Relaxed crystal structures

BaCu2CdF8 (I422), relaxed in r2SCAN:
{"group": "I422", "cell": {"a": 5.702, "c": 10.416}, "sites": [["Ba", "2a", 0, 0, 0], ["Cu", "4d", 0, 0.5, 0.25], ["Cd", "2b", 0, 0, 0.5], ["F", "16k", 0.1471, 0.3106, 0.3751]]}

Cs2CuBeF6 (P21/m), relaxed in r2SCAN:
{"group": "P2_1/m", "cell": {"a": 8.048, "b": 5.849, "c": 7.465, "beta": 85.14}, "sites": [["Cu", "2a", 0, 0, 0], ["Cs", "2e", 0.4291, 0.25, 0.1801], ["Cs", "2e", 0.8327, 0.25, 0.4892], ["Be", "2e", 0.3094, 0.25, 0.7287], ["F", "2e", 0.9167, 0.25, 0.8659], ["F", "2e", 0.063, 0.25, 0.154], ["F", "4f", 0.2531, 0.0328, 0.8395], ["F", "2e", 0.2312, 0.25, 0.5458], ["F", "2e", 0.5025, 0.25, 0.7016]]}

CsCu(BF4)F2 (Cmcm), relaxed in r2SCAN:
{"group": "Cmcm", "cell": {"a": 7.11, "b": 14.637, "c": 5.696}, "sites": [["Cu", "4a", 0, 0, 0], ["Cs", "4c", 0, 0.6454, 0.25], ["B", "4c", 0, 0.2176, 0.25], ["F", "8g", 0.1795, -0.0032, 0.25], ["F", "8f", 0, 0.1622, 0.0482], ["F", "8g", 0.1596, 0.2731, 0.25]]}

Cs2CuBeF6 (P21/m), relaxed in r2SCAN:
{"group": "P2_1/m", "cell": {"a": 5.561, "b": 10.703, "c": 6.19, "beta": 90.48}, "sites": [["Cu", "2a", 0, 0, 0], ["Cs", "2d", 0.5, 0, 0.5], ["Cs", "2e", 1.0054, 0.25, 0.5325], ["Be", "2e", 0.4073, 0.25, 0.0077], ["F", "4f", 0.2389, 0.1304, -0.0323], ["F", "4f", 0.0086, 0.0163, 0.2912], ["F", "2e", 0.5016, 0.25, 0.2401], ["F", "2e", 0.5908, 0.25, 0.8258]]}

Cs2CuBeF6 (P21/m), relaxed in r2SCAN:
{"group": "P2_1/m", "cell": {"a": 8.578, "b": 6.24, "c": 8.105, "beta": 104.76}, "sites": [["Cu", "2e", 0.1251, 0.25, 0.145], ["Cs", "2e", 0.6724, 0.25, -0.0248], ["Cs", "2e", 0.1724, 0.25, 0.6521], ["Be", "2e", 0.4456, 0.25, 0.2496], ["F", "2e", 0.9903, 0.25, 0.929], ["F", "2e", 0.9734, 0.25, 0.2698], ["F", "2e", 0.315, 0.25, 0.055], ["F", "2e", 0.3054, 0.25, 0.345], ["F", "4f", 0.5418, 0.0474, 0.2623]]}
